Relaxed structures from a DFT study of the gas-phase oxidative addition Ru(PhEt) + HI → RuH(PhEt)I; PhEt: ethylbenzene

They can include metastable forms and fragments. Learned potentials proposed many of the starting structures.

A free molecule (8 C, 11 H, 1 I and 1 Ru atoms, singlet), relaxed in ωB97X-D3(BJ):
21
pbc="F F F"
Ru 0.978 1.289 -0.432
C -0.476 -1.535 2.308
H -0.208 -2.406 2.923
H -1.568 -1.405 2.377
H 0.014 -0.651 2.745
C -0.016 -1.747 0.87
H -0.499 -2.642 0.439
H 1.068 -1.942 0.859
C -0.268 -0.593 -0.069
C -1.06 0.509 0.257
H -1.524 0.583 1.24
C -1.12 1.641 -0.627
H -1.639 2.543 -0.296
C -0.56 1.605 -1.932
H -0.649 2.463 -2.598
C 0.256 0.499 -2.273
H 0.814 0.489 -3.21
C 0.465 -0.536 -1.312
H 1.186 -1.325 -1.534
H 2.095 2.151 -1.177
I 2.711 1.011 1.442

The reactants' complex (8 C, 11 H, 1 I and 1 Ru atoms, triplet), relaxed in ωB97X-D3(BJ):
21
pbc="F F F"
Ru 0.057 1.008 1.114
C -1.939 -1.58 -0.778
H -1.499 -2.346 -0.119
H -2.475 -0.858 -0.142
H -2.673 -2.084 -1.427
C -0.872 -0.867 -1.61
H -0.376 -1.593 -2.279
H -1.358 -0.128 -2.267
C 0.189 -0.157 -0.795
C 0.935 -0.851 0.204
H 0.716 -1.902 0.407
C 1.942 -0.193 0.963
H 2.486 -0.739 1.736
C 2.231 1.179 0.723
H 2.999 1.69 1.306
C 1.508 1.88 -0.284
H 1.714 2.937 -0.466
C 0.494 1.216 -1.034
H -0.061 1.764 -1.799
I -1.676 0.177 2.894
H -2.341 1.447 3.654
